Hexagonal Hf6PtSe2 from first principles

The starting structure is a guess, made by putting other elements into a known structure and scaling its cell.

How was it computed?
r2SCAN: meta-GGA DFT (our DFT code), gave the structure
HSE06: hybrid DFT (our DFT code), at the r2SCAN geometry
PBEsol: plane-wave DFT (our DFT code), relaxed for itself
PET-MAD-S 1.6: machine-learned potential, relaxed for itself

Computing times, on virtual CPUs of a shared AMD EPYC server
Method | k-points | One run
r2SCAN (our DFT code) | 5×5×9 | 62 s on 1 CPU
r2SCAN (GPAW) | 5×5×9 | not given
PBEsol (our DFT code) | 5×5×9 | 42 s on 1 CPU
SCAN+rVV10 (VASP) | 5×5×9 | not given
r2SCAN+SOC (our DFT code) | 5×5×9 | 91 s on 2 CPUs
HISS (our DFT code) | 5×5×9 | 71 s on 8 CPUs
HSE06 (our DFT code) | 5×5×9 | 75 s on 8 CPUs
PET-MAD-S 1.6 | n/a | under 1 s on 1 CPU
One run is the wall time to compute the 9-atom cell from scratch, at fixed geometry with those k-points, plus any analysis of its bands, orbitals and charges, which differs between methods.

HSE06 tends to make a metal's bands too wide and its moments too large, so a GGA is often nearer to measurement. The density of states is a broadened average over interpolated bands, and can be 20% or more from the value at the Fermi level itself.

Where are the atoms?
The crystal is hexagonal, P-62m (No. 189), with a = 7.458 Å, c = 3.635 Å. Its sites are Se 2d (1/3, 2/3, 1/2); Hf 3f (0, 0.4126, 0), 3g (0, 0.7422, 1/2); Pt 1a (0, 0, 0).

What does the calculation predict?
Property | Method and value
Formation energy (eV/atom) | r2SCAN gives −0.754, PBEsol gives −0.742, PET-MAD-S 1.6 gives −0.756
Volume per atom (Å³) | r2SCAN gives 19.45, PBEsol gives 19.01, PET-MAD-S 1.6 gives 19.48
Bulk modulus (GPa) | PBEsol gives 143, PET-MAD-S 1.6 gives 138
Density of states at E_F (states/eV per atom) | r2SCAN gives 0.45, HSE06 gives 0.37, PBEsol gives 0.50
Shear modulus (GPa) | PBEsol gives 60, PET-MAD-S 1.6 gives 62
Debye temperature from elasticity (K) | PBEsol gives 261, PET-MAD-S 1.6 gives 266
Highest phonon at Γ (cm⁻¹) | PBEsol gives 198, PET-MAD-S 1.6 gives 180

It has no band gap in r2SCAN, and the states at the Fermi level are mainly Hf d. It has none in HISS or HSE06 either.

What is known of its stability?
At 0 K, PBEsol finds no imaginary vibration at the zone centre.